Relaxed structures: AlY on amorphous Al2O3

The learned potential PET-MAD made the oxide and the electrode by melting and quenching. DFT then relaxed the atoms toward forces of 0.1 eV/Å.

A periodic stack of oxide and electrode (Al83O87Y24), relaxed in r2SCAN:
194
Lattice="10.5 0 0 0 10.5 0 0 0 26.9065" pbc="T T T"
O 0.689 6.915 0.25
O 8.954 5.998 0.332
O 6.216 6.964 0.292
O 8.655 8.571 0.323
Al 8.169 10.366 0.304
Al 1.401 3.199 0.36
O 4.098 10.446 0.551
O 3.106 2.763 0.67
Al 4.44 1.589 0.804
O 1.573 9.638 0.892
O 10.467 4.112 1.002
Al 5.002 5.942 1.063
Al 7.237 8.024 1.186
O 0.64 1.673 1.334
O 3.392 6.51 1.393
O 6.684 9.618 1.419
Al 10.364 5.811 1.538
Al 9.049 2.498 1.72
O 8.287 0.854 1.791
O 5.532 1.701 2.193
O 7.696 3.685 2.385
O 5.725 5.322 2.511
Al 6.706 0.387 2.648
Al 1.873 9.697 2.596
O 1.149 6.169 2.807
O 7.323 7.27 2.763
Al 7.636 5.409 2.964
Al 2.766 6.705 2.979
Al 0.759 1.46 3.143
O 9.364 5.772 3.115
O 2.459 0.729 3.243
Al 6.28 2.925 3.223
O 0.254 10.09 3.296
O 9.742 2.281 3.368
O 2.615 8.379 3.571
O 5.989 9.778 3.99
O 7.15 1.615 4.099
Al 6.742 8.171 4.141
O 3.483 5.649 4.165
Al 5.306 5.41 4.257
Al 0.121 6.184 4.262
O 5.134 3.626 4.389
Al 9.864 9.334 4.576
O 7.143 5.177 4.679
Al 8.76 1.832 4.758
O 1.283 2.239 4.879
O 5.516 7.147 4.928
Al 2.569 1.029 5
O 0.36 7.858 4.968
O 8.23 8.673 4.954
Al 2.064 8.433 5.349
O 4.258 1.374 5.391
O 0.913 5.073 5.43
Al 5.43 0.045 5.512
O 9.345 0.286 5.54
O 9.107 3.305 5.699
Al 2.653 5.423 5.737
O 2.064 10.079 5.879
Al 4.808 3.024 6.055
Al 0.421 3.332 6.082
Al 7.752 4.411 6.183
O 2.971 7.144 6.204
Al 8.099 9.8 6.426
Al 4.733 7.605 6.478
O 4.58 9.324 6.458
O 6.782 0.403 6.567
O 3.576 4.24 6.597
O 6.445 3.353 6.72
O 8.367 5.68 7.245
O 5.7 6.87 7.729
O 8.147 8.612 7.671
Al 7.475 6.991 8.089
Y 3.146 10.303 8.077
Y 6.402 1.797 8.355
Al 0.222 2.304 8.535
Y 3.107 3.498 8.758
Y 10.084 5.416 8.831
Al 1.437 8.023 9.326
Y 8.573 9.332 9.776
Y 4.925 6.535 9.88
Al 5.602 9.844 10.155
Al 5.646 3.525 10.669
Y 1.012 0.399 10.831
Y 8.678 2.518 10.803
Al 7.944 6.564 10.769
Al 3.92 1.292 10.863
Al 1.032 3.485 10.957
Al 2.043 5.896 10.953
Al 0.06 7.862 11.676
Y 3.198 8.77 11.721
Al 9.876 5.25 11.983
Al 6.288 8.296 12.099
Al 9.133 10.378 12.611
Y 6.364 0.956 12.789
Y 3.596 3.871 12.785
Y 6.957 4.831 12.973
Al 4.525 6.667 13.308
Y 0.033 2.567 13.683
Y 3.216 0.617 13.911
Y 8.541 7.665 14.049
Al 0.677 9.402 14.036
Y 1.294 6.191 14.129
Al 5.649 8.96 14.785
Al 5.41 2.643 15.153
Al 7.958 3.229 15.176
Al 2.994 8.367 15.274
Al 2.43 3.047 15.506
Y 8.534 0.306 15.751
Y 5.593 5.677 15.972
Al 1.111 0.675 16.218
Al 9.062 5.501 16.22
Al 10.142 2.913 16.765
Y 4.304 0.315 17.041
Y 0.185 8.324 17.168
Al 4.283 3.459 17.414
Y 1.736 5.272 17.412
Al 4.131 7.827 17.556
Y 7.078 8.215 17.709
Y 7.249 2.788 18.085
Al 2.09 2.305 18.212
Al 6.086 5.364 18.813
Y 9.939 0.98 19.191
O 1.92 6.213 19.376
O 9.871 7.987 19.446
O 6.03 2.01 19.711
O 6.939 8.247 19.915
O 7.29 4.409 19.985
O 4.82 4.801 20.012
Al 3.439 5.851 20.293
Al 0.503 6.835 20.286
Al 9.046 4.037 20.496
Al 8.568 8.625 20.548
O 8.38 10.428 20.568
Al 6.799 0.787 20.744
Al 5.834 3.496 20.895
O 10.237 5.389 20.965
O 4.029 7.362 21.021
Al 5.481 8.397 20.977
O 5.364 10.221 21.254
O 1.16 7.747 21.614
O 2.773 5.196 21.828
O 4.274 2.603 21.9
O 6.958 2.099 21.958
O 8.912 7.911 22.145
Al 4.227 0.782 22.237
O 9.024 3.914 22.345
O 6.277 7.672 22.395
O 5.857 4.436 22.519
O 2.574 0.588 22.575
Al 2.517 6.898 22.595
Al 2.941 3.664 22.743
Al 0.024 4.86 22.799
Al 5.678 6.105 23.015
Al 8.181 2.622 23.12
O 1.201 3.462 23.116
Al 10.47 7.829 23.081
Al 5.436 2.826 23.49
O 0.868 6.288 23.494
O 2.739 8.477 23.506
O 0.181 9.585 23.533
Al 7.727 7.905 23.558
O 5.205 0.996 23.721
O 4.093 6.431 23.715
Al 1.898 10.002 23.697
O 9.489 1.605 23.81
O 7.731 9.709 23.961
O 3.888 3.48 24.279
Al 0.222 2.781 24.447
O 6.992 2.808 24.37
O 6.851 6.458 24.364
Al 9.343 10.406 24.375
O 9.309 7.626 24.627
Al 4.016 7.946 24.578
Al 6.2 10.405 24.706
O 9.856 4.253 24.849
O 5.256 9.009 24.973
O 2.004 10.333 25.444
O 1.018 2.177 25.846
Al 6.407 5.782 25.877
O 9.709 0.032 26.122
O 7.053 0.68 26.058
Al 7.01 2.565 26.127
Al 3.835 3.711 26.08
O 3.113 7.796 26.094
O 7.269 4.397 26.287
Al 9.636 7.4 26.336
Al 9.048 4.339 26.431
O 2.22 4.674 26.372
O 4.766 5.213 26.387
O 5.255 2.562 26.461
Al 0.81 0.552 26.717
Al 2.961 9.487 26.664
Al 2.327 6.375 26.776
O 8.684 2.62 26.884

A periodic stack of oxide and electrode (Al83O87Y24), relaxed in r2SCAN:
194
Lattice="10.5 0 0 0 10.5 0 0 0 27.332" pbc="T T T"
O 1.842 1.456 0.144
O 6.674 2.575 0.117
Al 7.84 1.309 0.523
O 6.485 7.553 0.603
Al 1.851 7.695 0.859
O 1.83 9.479 0.884
O 10.403 3.011 1.117
O 4.657 3.528 1.118
Al 6.487 4.169 1.108
O 3.769 7.813 1.095
Al 0 9.554 1.051
Al 1.043 4.453 1.301
Al 1.973 0.6 1.646
O 1.908 6.128 1.638
O 0.056 7.925 1.69
O 8.152 0.963 2.136
O 10.006 5.149 2.074
O 0.313 0.344 2.262
Al 9.265 3.559 2.325
O 6.034 5.524 2.292
Al 6.76 7.118 2.353
O 7.526 3.698 2.475
Al 3.708 3.101 2.557
O 2.199 3.967 2.645
O 3.232 1.322 2.791
Al 10.017 6.71 2.833
Al 4.032 7.988 2.84
O 8.309 7.1 3.231
O 5.739 8.305 3.22
Al 9.433 0.885 3.268
Al 2.247 5.627 3.296
O 9.62 2.611 3.764
Al 6.421 4.377 3.822
O 3.681 6.513 3.829
O 3.2 9.222 3.845
O 4.694 3.659 3.956
O 0.832 6.353 4.066
Al 3.706 0.408 4.276
O 9.194 10.288 4.52
O 5.488 0.302 4.728
O 6.361 5.902 4.888
Al 5.967 9.063 4.859
O 7.067 3.068 5.032
O 8.882 5.105 4.997
Al 8.063 6.677 5.064
Al 8.838 3.404 5.151
O 2.187 3.319 5.256
Al 4.725 6.404 5.348
Al 3.825 3.673 5.583
O 7.395 8.414 5.573
Al 6.212 1.685 5.748
Al 2.98 8.82 5.705
Al 0.572 6.543 5.815
O 9.601 7.485 5.761
O 4.669 8.15 5.783
Al 9.038 9.173 5.78
O 3.005 0.11 5.931
O 4.623 2.289 6.395
O 9.882 2.68 6.393
O 3.961 5.242 6.378
O 1.899 7.641 6.355
Al 1.057 3.392 6.578
O 7.412 1.02 6.831
O 0.89 5.16 6.883
O 9.747 10.071 7.112
Al 9.176 1.261 7.257
Al 3.392 1.224 7.377
O 1.961 2.33 7.717
Y 2.444 6.177 8.255
Y 6.961 0.335 8.991
Y 0.253 9.652 9.048
Y 5.76 7.562 9.36
Al 1.829 2.182 9.616
Y 5.014 3.6 9.614
Al 9.514 1.985 9.677
Al 3.952 0.474 9.811
Y 8.568 4.973 9.944
Al 2.951 8.534 10.277
Al 8.417 8.447 10.395
Al 2.183 4.47 10.743
Al 7.293 2.267 11.184
Al 8.972 0.226 11.562
Al 1.496 0.323 11.579
Y 0.548 7.008 11.602
Y 4.201 6.316 11.966
Al 7.383 6.834 12.055
Y 5.737 9.655 12.071
Y 10.404 2.906 12.259
Y 3.765 2.318 12.529
Al 6.576 4.307 12.459
Al 2.697 9.005 12.975
Al 1.984 4.62 13.444
Y 9.316 8.912 13.861
Y 7.633 1.506 14.244
Y 8.92 5.384 14.344
Al 6.572 7.59 14.382
Y 1.395 0.801 14.722
Y 4.774 5.138 14.805
Y 1.555 7.136 14.965
Y 4.43 9.375 15.639
Al 4.967 2.101 15.678
Al 9.687 2.983 16.073
Al 2.424 3.634 16.106
Al 7.03 3.755 16.192
Al 7.339 9.327 16.327
Al 9.622 0.105 16.574
Al 9.354 7.341 16.671
Al 6.727 6.406 16.788
Al 3.161 1.178 17.215
Al 0.621 5.362 17.186
Al 3.417 6.703 17.247
Y 1.42 9.012 17.778
Y 7.162 1.355 17.996
Y 4.768 4.2 18.233
Y 0.698 2.152 18.489
Y 8.589 4.681 18.639
Y 5.753 8.392 18.862
Al 3.248 0.022 19.524
O 6.78 0.147 19.916
O 1.598 9.995 20
O 7.5 8.184 20.269
O 4.069 1.383 20.392
O 1.683 2.633 20.506
O 4.397 4.152 20.54
Al 8.569 2.427 20.633
O 9.652 3.899 20.636
O 9.487 0.815 20.652
Al 8.209 9.802 20.74
O 4.469 9.505 20.757
Al 5.471 0.535 21.033
Al 3.346 2.817 21.064
Al 0.336 10.256 21.156
O 5.228 6.979 21.308
Al 0.711 3.783 21.409
Al 7.086 6.985 21.419
Al 5.176 5.224 21.638
O 9.712 8.955 21.565
O 6.99 5.194 21.681
O 1.88 4.949 21.908
Al 4.265 8.302 22.012
O 8.073 2.594 22.445
O 7.661 10.094 22.433
O 5.749 1.446 22.475
O 0.913 0.113 22.824
O 3.519 2.916 22.866
Al 7.926 4.298 22.927
O 0.379 2.961 23.014
O 7.687 7.455 22.974
O 2.83 8.502 23.042
Al 2.903 4.559 23.227
Al 8.872 8.841 23.193
Al 7.413 1.115 23.342
O 4.534 5.327 23.338
O 5.219 8.754 23.444
O 9.31 5.031 23.74
Al 0.168 1.403 23.804
Al 1.368 9.165 23.759
Al 4.761 1.979 23.907
Al 6.616 8.08 24.25
O 10.4 8.296 24.151
O 9.079 0.758 24.276
Al 0.248 4.193 24.281
O 3.728 0.64 24.424
O 7.011 4.441 24.476
Al 3.818 9.343 24.47
O 1.836 4.961 24.575
O 6.288 1.145 24.792
O 7.944 9.035 24.862
Al 5.354 5.1 24.984
O 1.128 1.692 25.23
O 4.702 3.378 25.327
O 2.174 9.548 25.299
O 6.251 6.797 25.42
Al 8.494 4.75 25.533
O 9.888 3.661 25.751
Al 2.552 0.778 25.924
Al 10.327 7.709 25.852
O 4.876 9.003 25.946
Al 8.719 10.349 25.879
O 9.039 6.507 26.025
Al 5.7 0.11 26.131
Al 2.325 5.53 26.197
O 4.065 6.017 26.186
O 1.373 7.06 26.522
O 9.859 9.179 26.747
O 4.326 1.008 26.844
Al 0.312 2.383 26.814
Al 7.467 6.736 26.758
O 9.361 1.217 26.906
Al 4.952 2.635 26.942
Al 4.839 7.513 26.998
O 7.211 10.408 26.964
O 1.715 4.178 27.061
O 7.358 5.007 27.081

A periodic stack of oxide and electrode (Al83O87Y24), relaxed in r2SCAN:
194
Lattice="10.5 0 0 0 10.5 0 0 0 27.7193" pbc="T T T"
O 8.231 8.472 0.125
O 6.033 0.159 0.306
O 0.644 0.778 0.258
O 8.274 2.022 0.48
O 5.657 7.507 0.538
Al 6.562 8.987 0.744
Al 6.509 5.999 0.774
Al 9.412 7.326 0.848
Al 9.804 1.497 1.115
Al 2.11 1.506 1.282
Al 3.511 6.191 1.27
O 5.021 5.108 1.399
Al 1.97 8.864 1.475
Al 7.107 0.984 1.736
O 8.027 6.473 1.795
O 0.462 7.812 1.754
O 3.16 2.82 1.992
O 6.085 2.309 2.226
O 3.222 7.778 2.248
O 0.571 2.118 2.321
Al 4.85 3.476 2.291
O 2.226 5.372 2.295
O 2.286 10.454 2.264
O 8.898 0.735 2.449
O 6.859 9.677 2.353
Al 1.098 6.568 3.001
Al 2.479 3.75 3.344
O 10.088 5.793 3.452
Al 8.373 6.255 3.496
Al 10.068 1.256 3.632
O 4.189 4.239 3.816
Al 2.28 0.33 4.013
Al 6.863 9.218 4.046
Al 3.58 7.958 4.096
O 1.682 7.531 4.366
O 8.042 7.749 4.371
O 5.422 8.206 4.35
O 2.71 1.962 4.474
O 1.305 4.262 4.536
Al 9.946 4.28 4.5
O 8.114 4.784 4.452
O 0.567 0.105 4.559
O 9.654 2.512 4.696
O 3.314 9.644 4.774
O 7.141 0.184 4.932
Al 4.415 4.974 5.393
O 3.839 6.678 5.391
O 5.399 2.54 5.661
Al 3.729 2.265 5.892
Al 6.727 1.482 6.02
O 5.949 5.586 6.024
Al 5.43 7.439 6.012
Al 7.48 4.668 6.138
Al 1.21 7.583 6.098
Al 8.43 7.585 6.137
O 10.019 8.308 6.183
Al 0.123 10.008 6.238
O 10.149 4.206 6.32
Al 1.473 4.361 6.335
O 3.276 3.994 6.423
Al 9.596 2.493 6.563
O 7.814 2.906 6.608
Al 3.353 9.762 6.589
O 6.947 8.252 6.724
O 1.685 9.215 6.763
O 9.623 0.74 6.93
O 8.453 5.999 6.863
O 1.378 6.056 6.91
O 3.554 0.931 7.034
O 4.63 8.697 7.17
O 6.514 0.627 7.608
Al 6.256 9.365 7.954
Y 10.053 5.429 8.32
Y 2.938 4.813 8.911
Y 4.681 1.336 9.046
Y 8.351 1.341 9.078
Al 0.738 2.721 9.256
Al 5.626 4.053 10.023
Al 1.582 7.308 10.117
Y 4.768 7.458 10.071
Al 8.495 4.167 10.643
Al 6.671 9.715 10.606
Y 1.016 10.256 10.792
Y 9.128 7.343 11.218
Al 0.78 4.929 11.352
Al 4.078 10.098 11.5
Y 2.838 2.476 11.595
Al 9.967 2.297 11.887
Al 6.715 5.571 11.944
Al 3.961 5.329 12.056
Y 6.661 2.014 12.152
Al 8.685 10.154 12.388
Y 1.985 7.629 13.119
Y 5.889 8.198 13.161
Y 9.162 4.785 13.774
Al 2.868 0.141 13.86
Al 5.606 4.075 13.981
Y 2.358 3.653 14.451
Al 7.11 0.125 14.669
Y 10.264 1.06 14.655
Al 4.071 6.204 14.762
Y 8.977 8.255 14.898
Al 4.921 1.561 15.007
Al 6.613 5.992 15.54
Al 1.479 9.276 15.848
Al 0.036 3.637 16.429
Al 4.605 4.024 16.427
Y 1.489 6.252 16.434
Y 4.871 8.843 16.361
Y 7.594 2.854 16.486
Al 2.664 1.114 16.562
Al 8.892 5.826 16.794
Al 7.819 10.155 17.267
Y 10.387 1.242 18.247
Y 10.133 8.428 18.241
Y 5.191 1.402 18.328
Al 2.563 9.512 18.276
Y 2.681 3.668 18.73
Y 6.062 5.139 18.826
Al 2.799 6.827 18.977
Y 10.064 4.917 19.288
Al 8.111 10.052 19.982
Al 7.95 2.386 20.207
O 9.358 0.826 20.431
O 10.278 8.913 20.492
O 6.849 0.745 20.582
O 6.534 6.19 20.807
O 4.366 1.398 20.901
O 2.852 6.798 20.86
O 1.087 1.84 21.12
Al 4.934 3.212 21.122
O 6.751 3.602 21.052
O 9.181 3.581 21.128
O 3.198 3.862 21.101
O 9.27 6.193 21.084
O 4.939 8.938 21.136
O 2.234 10.094 21.068
Al 3.112 8.563 21.22
Al 0.377 10.491 21.169
O 7.782 8.709 21.364
Al 5.487 0.128 21.515
Al 2.705 1.25 21.483
Al 7.827 5.027 21.47
Al 6.261 7.768 21.495
Al 9.389 7.889 21.555
Al 0.212 3.157 21.949
Al 2.553 5.317 21.85
O 0.837 4.866 22.274
O 0.378 10.206 22.942
O 5.007 3.015 22.989
O 2.787 8.243 22.978
O 10.324 7.58 23.078
O 2.747 1.354 23.237
O 8.146 5.51 23.189
Al 10.012 5.823 23.185
O 5.83 7.443 23.222
O 5.313 0.153 23.252
O 3.523 5.584 23.359
O 0.12 2.564 23.601
Al 4.065 7.255 23.777
Al 1.166 8.633 23.866
Al 1.165 0.94 23.998
Al 4.345 1.619 24.017
Al 4.553 4.294 24.151
Al 6.929 6.356 24.234
Al 5.426 9.69 24.815
O 5.71 5.335 24.85
O 10.323 5.265 24.876
O 1.756 9.946 24.975
O 3.684 3.067 25.08
Al 0.049 3.369 25.231
O 1.639 7.302 25.241
O 4.273 8.269 25.257
O 8.124 6.901 25.447
O 6.979 9.347 25.383
O 4.644 0.61 25.519
O 1.053 1.748 25.653
O 8.96 3.579 26.033
Al 8.392 8.652 26.032
O 9.936 9.409 26.016
Al 8.881 5.436 26.222
Al 2.477 2.697 26.264
Al 1.16 5.913 26.314
Al 2.862 8.017 26.333
O 1.418 4.119 26.36
Al 0.879 10.253 26.505
O 5.956 2.703 26.823
Al 5.021 1.301 27.095
Al 7.548 3.21 27.103
O 10.113 6.244 27.305
O 7.493 5.009 27.402
O 2.733 6.508 27.383
O 3.212 1.664 27.51
O 2.127 9.17 27.467

A periodic stack of oxide and electrode (Al83O87Y24), relaxed in r2SCAN:
194
Lattice="10.5 0 0 0 10.5 0 0 0 26.9131" pbc="T T T"
O 5.147 3.096 0.202
Al 4.92 4.951 0.426
O 5.795 6.5 0.369
Al 7.597 6.896 0.44
O 3.622 8.33 0.62
O 3.167 5.075 0.908
O 4.367 0.608 1.027
Al 2.03 7.475 1.013
Al 6.656 2.97 1.102
Al 0.549 2.006 1.156
O 0.652 6.211 1.158
Al 2.833 10.06 1.159
O 6.888 8.449 1.443
Al 5.163 7.871 1.534
Al 8.251 0.637 1.649
O 1.393 9.036 1.74
O 1.329 3.41 1.753
O 1.847 0.986 1.883
O 6.188 4.452 1.935
O 6.717 1.453 2.105
O 9.562 1.789 2.145
O 8.348 6.56 2.1
O 9.008 9.683 2.18
Al 1.995 5.011 2.341
Al 10.039 6.309 2.576
Al 5.17 0.542 2.664
O 2.538 6.802 2.729
O 4.69 9.288 2.71
Al 8.161 8.219 2.753
Al 0.111 9.374 2.948
Al 2.366 2.342 3.045
O 5.296 6.901 3.141
O 3.045 3.973 3.408
Al 6.193 5.402 3.41
O 9.963 7.83 3.468
O 3.936 1.488 3.614
O 0.494 5.228 3.555
Al 9.891 1.851 3.909
Al 5.597 8.665 4.133
O 10.158 0.06 4.243
O 5.986 0.036 4.347
O 1.073 2.248 4.318
O 7.304 8.151 4.319
Al 3.038 7.283 4.351
O 7.622 5.349 4.549
O 8.263 2.268 4.603
O 5.437 4.394 4.735
Al 3.712 4.285 4.991
Al 0.939 5.324 5.247
O 1.937 8.487 5.191
Al 7.162 0.979 5.26
Al 4.381 1.448 5.34
O 2.722 5.745 5.28
O 4.378 8.146 5.296
Al 7.073 3.731 5.418
Al 7.735 6.865 5.578
O 5.987 2.142 5.905
O 3.237 2.824 5.954
Al 9.823 10.433 5.955
O 0.407 3.964 6.144
Al 1.322 2.48 6.199
O 8.112 0.033 6.339
O 0.217 6.476 6.326
O 3.707 0.273 6.435
Al 3.318 9.085 6.403
Al 0.926 7.998 6.604
O 0.364 1.087 6.678
O 7.887 3.873 6.948
O 10.162 9.114 7.024
Y 9.563 5.056 7.738
O 2.27 8.412 7.703
Y 8.04 8.845 7.975
Y 3.716 2.015 8.337
Y 7.141 2.591 8.55
Y 0.578 0.075 8.778
Al 0.977 3.003 9.032
Al 5.193 4.862 9.209
Al 5.714 0.137 9.567
Y 2.341 7.242 9.762
Al 2.889 4.239 10.225
Al 9.561 7.365 10.214
Y 5.779 7.852 10.298
Al 9.359 2.354 10.599
Al 0.247 4.867 10.741
Al 8.147 10.236 10.71
Al 3.33 10.174 10.775
Y 7.66 4.902 11.247
Y 5.126 2.438 11.659
Al 4.642 5.61 11.699
Y 1.51 2.16 11.874
Y 0.486 9.61 11.99
Al 5.787 10.058 12.431
Al 0.36 6.815 12.514
Al 2.382 4.867 12.886
Y 7.767 7.877 13.122
Y 3.547 7.891 13.34
Al 3.247 0.44 13.359
Y 8.259 1.179 13.598
Y 9.914 4.363 13.956
Al 0.563 0.693 14.458
Y 5.292 4.786 14.506
Y 0.059 7.983 15.309
Y 5.379 0.414 15.387
Al 2.191 5.803 15.389
Y 2.501 2.704 15.549
Al 2.513 9.856 15.594
Al 7.942 6.21 15.677
Al 5.514 7.438 15.85
Al 7.624 3.527 15.984
Al 7.87 9.145 16.146
Al 9.877 2.338 16.21
Al 5.232 2.936 17.279
Al 3.849 5.071 17.346
Y 10.307 5.109 17.283
Y 0.199 10.401 17.491
Y 2.764 7.833 17.724
Al 3.622 0.317 17.931
Al 5.712 9.033 17.887
Y 7.527 1.164 17.988
Y 6.685 5.923 18.517
O 9.364 5.872 19.125
Al 10.146 7.63 19.315
O 0.265 0.438 19.677
O 3.201 0.562 19.755
Al 1.728 9.945 20.011
O 8.028 1.74 20.129
O 1.413 8.103 20.133
Al 9.749 1.579 20.505
Al 9.402 4.819 20.52
O 9.029 8.176 20.535
O 10.359 3.273 20.638
O 7.578 4.422 20.582
O 5.159 2.859 20.784
Al 3.802 1.714 20.861
O 6.383 7.035 20.873
Al 6.904 2.812 20.982
O 0.877 5.67 20.997
O 2.774 3.097 21.291
Al 1.317 4.008 21.409
Al 2.114 7.006 21.411
Al 7.596 8.347 21.468
O 3.467 5.725 21.619
O 3.677 8.178 21.614
Al 4.265 4.12 21.785
O 1.776 10.252 21.881
Al 7.339 5.794 21.955
Al 4.858 6.855 22.006
O 7.126 9.885 22.018
O 9.081 5.51 22.108
O 9.636 0.939 22.203
O 4.248 0.751 22.347
O 5.764 5.068 22.341
Al 3.385 9.683 22.437
O 6.829 2.055 22.689
Al 7.946 0.641 22.802
Al 0.604 0.424 23.036
Al 0.03 5.926 23.026
O 7.524 7.338 23.012
O 0.937 4.344 23.088
O 1.232 7.292 23.071
Al 5.176 1.799 23.476
O 4.48 3.416 23.489
O 5.018 6.837 23.834
O 1.136 1.832 24.022
O 3.197 9.09 24.094
Al 5.188 5.02 24.204
O 8.169 0.423 24.543
Al 0.438 3.442 24.469
Al 1.57 8.334 24.52
O 0.705 9.913 24.491
O 9.797 5.79 24.62
Al 6.626 7.326 24.555
O 9.217 3.141 24.714
O 6.859 5.322 24.852
O 4.825 0.988 25.057
O 5.851 9.069 25.208
Al 8.404 4.634 25.419
Al 4.229 9.736 25.361
Al 1.448 0.904 25.531
O 4.142 4.891 25.625
Al 7.479 9.663 25.704
Al 8.724 1.718 25.808
O 7.877 7.917 25.832
O 1.027 4.452 25.856
O 1.322 7.417 26.035
O 2.617 2.398 26.213
Al 2.672 4.181 26.339
Al 0.09 6.017 26.251
O 2.701 10.353 26.257
O 0.007 1.466 26.477
Al 4.202 1.731 26.581
O 7.861 3.029 26.736
O 8.851 5.635 26.815
O 7.997 0.369 26.882

A periodic stack of oxide and electrode (Al83O87Y24), relaxed in r2SCAN:
194
Lattice="10.5 0 0 0 10.5 0 0 0 26.2609" pbc="T T T"
O 7.7 8.635 0.102
O 10.188 10.223 0.124
Al 10.1 3.448 0.458
O 1.965 6.062 0.643
O 7.151 6.01 0.667
Al 0.334 6.479 0.795
O 4.579 1.754 1.237
O 9.25 2.019 1.196
O 1.365 3.283 1.168
O 4.159 4.604 1.3
Al 7.462 1.885 1.433
O 6.695 3.529 1.4
O 9.983 5.04 1.448
O 2.892 9.639 1.406
O 6.769 0.251 1.624
Al 4.993 10.421 1.592
Al 10.097 0.525 1.68
Al 7.37 9.08 1.81
O 0.368 7.915 1.943
O 5.585 8.646 1.866
Al 2.855 5.559 2.022
Al 5.064 3.277 2.058
O 1.087 1.076 2.353
Al 2.011 8.438 2.411
Al 7.191 5.99 2.463
O 3.183 7.187 2.711
O 7.999 7.593 2.696
O 8.986 9.914 2.699
Al 1.488 2.898 2.947
Al 2.595 0.442 3.127
Al 4.858 7.607 3.116
O 4.374 0.196 3.232
Al 9.769 4.831 3.211
O 5.652 6.066 3.246
O 7.718 1.95 3.326
Al 9.623 7.979 3.288
O 2.197 4.657 3.408
O 8.047 4.73 3.376
O 5.469 3.343 3.744
O 10.461 3.329 3.795
O 1.757 9.499 3.826
O 10.186 6.344 3.92
O 2.561 1.962 4.031
Al 8.255 0.481 4.13
Al 7.31 3.394 4.382
O 4.904 8.554 4.587
Al 5.169 10.303 4.768
O 9.884 0.688 4.863
Al 4.964 4.632 4.868
O 9.992 8.499 4.978
O 6.933 10.314 5.046
Al 2.448 5.152 5.188
O 3.977 6.106 5.198
Al 0.579 9.876 5.183
Al 10.123 2.415 5.318
O 3.517 3.782 5.618
O 6.526 4.515 5.637
O 8.453 2.803 5.738
Al 10.292 6.821 5.682
O 4.023 0.554 5.891
Al 2.9 2.115 5.851
Al 4.704 7.504 5.988
O 1.307 6.05 6.14
O 1.098 2.478 6.237
O 8.902 6.063 6.397
O 6.361 7.263 6.474
O 1.518 10.32 6.533
Al 7.181 5.703 6.817
O 3.489 8.306 6.916
Al 3.156 10.033 7.233
Y 7.544 8.934 7.389
Y 7.542 2.719 7.911
Y 0.958 1.338 8.222
Al 3.949 4.004 8.296
Y 2.564 6.864 8.365
Y 9.606 5.604 8.507
Al 10.316 8.649 8.743
Y 4.197 1.316 9.514
Al 1.621 4.176 9.647
Al 6.94 0.241 9.729
Y 6.055 5.694 9.686
Al 5.136 8.589 9.808
Al 9.652 3.027 10.18
Al 2.128 9.481 10.235
Al 8.117 7.976 10.274
Al 0.641 7.042 10.666
Y 9.611 0.003 11.146
Al 3.802 4.088 11.13
Al 1.7 1.832 11.326
Al 8.659 5.402 11.429
Y 6.904 2.838 11.685
Y 3.324 7.185 12.138
Y 5.253 10.297 12.279
Y 0.757 4.537 12.535
Y 6.723 6.992 12.938
Al 2.117 10.17 13.076
Y 10.303 7.923 13.395
Y 3.713 2.657 13.782
Al 7.869 9.765 13.824
Y 10.156 1.266 14.243
Al 6.722 1.503 14.585
Y 8.307 4.444 14.696
Al 2.54 5.565 14.723
Al 5.168 5.245 15.072
Al 2.206 8.347 15.167
Y 5.246 8.87 15.203
Al 0.775 3.699 15.5
Al 2.312 0.704 15.657
Al 8.281 7.842 15.654
Al 0.159 9.507 16.391
Al 4.823 1.045 16.535
Al 6.343 3.186 16.73
Y 0.306 6.475 16.697
Al 3.673 6.668 16.824
Y 3.251 3.589 17.169
Y 7.718 10.434 17.193
Y 6.715 6.186 17.451
Y 3.054 9.432 17.964
Y 9.493 3.45 18.102
Al 2.897 5.741 19.218
O 2.905 3.933 19.389
Al 9.186 6.314 19.388
O 8.63 1.991 19.549
O 7.335 9.911 19.512
O 7.355 6.923 19.734
O 9.695 8.065 19.977
O 0.277 3.43 20.086
O 3.783 9.249 20.084
O 4.289 6.414 20.193
O 1.853 6.853 20.275
Al 7.511 0.94 20.367
Al 8.046 8.551 20.374
O 1.1 1.149 20.628
Al 2.006 2.938 20.567
Al 5.889 6.659 20.729
Al 9.978 1.862 20.835
O 9.89 5.837 20.988
Al 3.147 7.821 21.044
O 5.874 1.075 21.115
Al 0.373 7.375 21.132
Al 5.081 9.893 21.058
O 5.921 8.341 21.402
O 8.814 0.568 21.55
O 3.162 1.854 21.564
O 1.792 8.98 21.736
Al 2.148 0.338 21.832
Al 0.09 4.427 21.776
O 1.908 4.324 21.921
Al 4.744 2.086 22.218
O 8.22 8.554 22.175
O 10.023 2.83 22.326
O 6.447 5.993 22.3
O 4.736 3.913 22.456
O 3.547 6.947 22.569
O 4.166 10.157 22.579
Al 3.282 5.093 22.685
Al 6.835 7.69 22.947
O 0.315 7.376 22.952
Al 8.646 10.126 23.01
Al 6.266 4.462 23.216
O 7.487 3.19 23.311
O 1.208 0.26 23.378
Al 1.123 8.913 23.439
O 9.909 4.939 23.489
O 7.036 10.396 23.725
O 5.284 1.605 23.87
Al 9.349 3.264 23.921
Al 9.592 6.554 23.995
Al 5.276 10.1 23.975
O 5.551 8.28 24.13
O 9.841 9.377 24.119
O 9.047 1.342 24.239
Al 7.234 1.635 24.216
O 7.813 6.967 24.312
O 3.22 5.487 24.404
Al 3.805 7.272 24.363
O 2.507 8.601 24.719
Al 0.225 0.828 24.825
O 5.903 4.558 24.979
O 0.423 2.745 25.149
O 3.646 3.119 25.465
O 8.751 3.914 25.61
O 10.076 7.186 25.644
O 1.936 0.864 25.725
Al 4.912 1.84 25.68
Al 4.239 4.944 25.736
Al 6.567 7.28 25.725
Al 9.337 8.821 25.726
O 4.575 10.431 25.691
O 4.798 6.755 25.83
O 6.73 1.895 25.879
Al 2.05 2.602 25.945
Al 2.846 9.906 25.909
Al 7.187 4.387 26.193
